Relaxed structures from a DFT study of these cases:
- a Si dangling bond (backed by two O and one Ge) with P in place of the Si near the interface of SiO2 on Ge(001)
- a Si dangling bond (backed by two O and one Ge) near the interface of SiO2 on Ge(001)

They can include metastable forms and reference structures, such as a clean host or a free molecule. Learned potentials proposed many of the starting structures, and made any amorphous part.

A periodic cell (Ge96H3O71PSi29), relaxed in HSE06:
200
Lattice="11.3532 0 0 0 11.3532 0 -0.0758 -0.4005 28.642" pbc="T T T"
O 7.749 8.313 0.166
O 11.301 5.708 0.382
O 5.568 11.241 0.371
Ge 9.796 10.059 0.541
Ge 6.857 6.914 0.839
Ge 10.258 4.378 0.891
Ge 6.659 1.105 1.038
Ge 3.615 3.675 1.048
Ge 1.962 1.836 1.099
Ge 1.118 6.786 1.145
Ge 4.48 10.037 1.052
Ge 8.421 5.501 2.13
Ge 11.147 8.573 2.132
Ge 8.401 11.22 2.212
Ge 0.018 2.727 2.303
Ge 5.435 2.719 2.363
Ge 2.672 5.448 2.432
Ge 5.562 8.316 2.373
Ge 2.823 11.285 2.365
Ge 9.84 1.298 3.623
Ge 6.991 4.138 3.63
Ge 9.8 7.031 3.579
Ge 1.289 9.841 3.639
Ge 7.057 9.763 3.708
Ge 4.111 6.925 3.751
Ge 4.191 1.265 3.877
Ge 1.284 4.102 3.886
Ge 8.416 2.716 5.058
Ge 5.6 5.537 5.115
Ge 11.186 5.615 5.109
Ge 2.681 8.395 5.094
Ge 8.446 8.361 5.128
Ge 11.25 11.247 5.088
Ge 2.743 2.685 5.24
Ge 5.639 11.173 5.171
Ge 7.04 1.29 6.54
Ge 9.799 4.156 6.512
Ge 1.29 6.984 6.549
Ge 7.004 6.959 6.538
Ge 4.139 9.777 6.529
Ge 9.861 9.802 6.528
Ge 1.294 1.269 6.578
Ge 4.193 4.13 6.573
Ge 11.238 2.74 7.93
Ge 2.743 5.556 7.947
Ge 5.568 8.366 7.935
Ge 8.445 11.218 7.95
Ge 5.606 2.696 7.972
Ge 8.403 5.545 7.968
Ge 11.255 8.4 7.987
Ge 2.73 11.201 7.961
Ge 9.851 1.308 9.349
Ge 6.986 9.795 9.343
Ge 4.164 1.265 9.369
Ge 1.328 4.124 9.368
Ge 7.012 4.123 9.399
Ge 4.169 6.96 9.371
Ge 9.828 6.961 9.394
Ge 1.323 9.811 9.409
Ge 11.255 -0.079 10.789
Ge 2.747 2.684 10.786
Ge 8.438 2.686 10.784
Ge 5.58 5.539 10.796
Ge 11.272 5.54 10.795
Ge 2.769 8.389 10.78
Ge 8.391 8.398 10.787
Ge 5.579 11.195 10.785
Ge 7.02 1.251 12.184
Ge 4.184 4.087 12.197
Ge 9.873 4.077 12.202
Ge 1.359 6.981 12.177
Ge 6.977 6.979 12.223
Ge 4.162 9.794 12.237
Ge 9.793 9.876 12.171
Ge 1.332 1.29 12.252
Ge 8.428 5.51 13.545
Ge 11.275 8.487 13.483
Ge 5.625 2.646 13.598
Ge 2.776 5.525 13.575
Ge 2.725 -0.167 13.671
Ge 8.38 -0.124 13.691
Ge 11.272 2.688 13.7
Ge 5.547 8.379 13.687
Ge 9.908 6.982 14.797
Ge 4.167 1.264 15.039
Ge 7.06 4.072 14.983
Ge 9.831 1.265 15.142
Ge 1.32 4.21 15.057
Ge 4.115 6.945 15.085
Ge 1.311 9.752 15.096
Ge 6.948 9.787 15.136
Ge 0.363 6.175 16.198
Ge 8.675 8.454 16.245
Ge 3.026 3 16.294
Ge 5.465 5.306 16.323
Ge 2.215 7.849 16.333
Ge 8.784 3.067 16.398
Ge 5.53 -0.104 16.542
H 9.867 4.14 16.532
Ge 10.985 10.903 16.497
O 9.902 9.56 16.822
O 4.213 4.185 16.858
O 6.639 0.996 17.366
O 8.252 7.608 17.724
O 2.446 2.341 17.838
O 6.404 5.695 17.784
O 10.881 6.042 17.768
H 2.515 8.184 17.793
O 4.608 10.457 17.853
O 8.381 2.725 18.093
O 5.715 8.124 18.126
O 11.282 -0.019 18.195
Si 6.921 7.08 18.443
Si 7.071 1.938 18.61
O 1.294 4.513 18.75
Si 5.188 9.406 18.947
O 5.907 2.966 19.007
Si 2.255 3.284 19.132
Si 0.183 5.597 19.172
O 8.984 10.544 19.379
Si 10.584 10.74 19.533
O 3.611 3.955 19.654
O 6.427 10.019 19.751
O 0.861 6.889 19.875
O 11.142 9.275 19.907
O 7.349 1.101 19.954
O 7.266 7.018 20.041
O 4.088 8.899 19.996
O 10.444 4.924 20.132
Si 5.106 3.731 20.154
Si 7.667 10.902 20.228
O 1.671 2.413 20.361
O 5.654 5.186 20.503
O 10.877 0.406 20.75
Si 0.556 8.192 20.783
O 9.583 2.654 21.224
Si 6.924 5.89 21.161
Si 9.624 4.265 21.344
O 8.129 4.836 21.294
O 1.913 8.876 21.343
Si 3.453 8.402 21.385
O 3.425 6.778 21.504
O 5.116 2.948 21.57
O 1.733 4.551 21.843
O 7.879 10.653 21.802
Si 10.476 1.469 21.886
Si 1.661 2.907 21.905
O 11.112 7.671 22.101
Si 2.718 5.691 22.486
O 0.396 2.183 22.568
O 4.253 9.075 22.621
O 10.354 4.618 22.749
O 6.539 6.418 22.653
O 2.906 2.431 22.798
Si 4.281 3.266 22.921
O 9.707 0.685 23.072
Si 8.225 0.073 23.176
O 3.916 4.831 23.165
O 7.218 1.307 23.42
O 1.807 6.567 23.495
O 4.909 0.142 23.578
Si 0.412 7.403 23.565
Si 4.419 10.002 23.938
Si 5.836 1.281 24.245
O 5.138 2.726 24.152
Si 9.954 5.168 24.208
O 8.37 5.365 24.152
Si 7.109 6.34 24.177
O 0.683 8.848 24.218
O 8.04 10.382 24.391
O 10.728 6.56 24.462
O 7.597 7.819 24.57
O 2.979 10.16 24.629
O 5.57 9.404 24.923
Si 7.17 9.254 25.141
Si 1.679 9.495 25.294
O 10.248 4.154 25.435
O 6.168 5.748 25.376
O 6.111 1.032 25.823
O 8.302 2.473 26.08
O 2.214 8.306 26.25
O 0.849 10.585 26.158
Si 9.218 3.706 26.602
O 7.598 9.308 26.73
Si 6.883 2.088 26.776
Si 6.562 5.01 26.783
O 6.024 3.48 26.858
O 8.188 4.937 26.957
P 8.591 8.312 27.547
Si 2.428 8.344 27.842
Si 0.795 10.848 27.756
O 9.944 3.235 27.954
O 1.619 0.845 28.075
O 5.972 5.824 28.057
O 7.188 1.496 28.228
O 3.927 8.783 28.219
H 3.89 3.644 28.255
O 10.69 -0.384 28.432
O 2.046 6.909 28.431
O 1.448 9.51 28.452
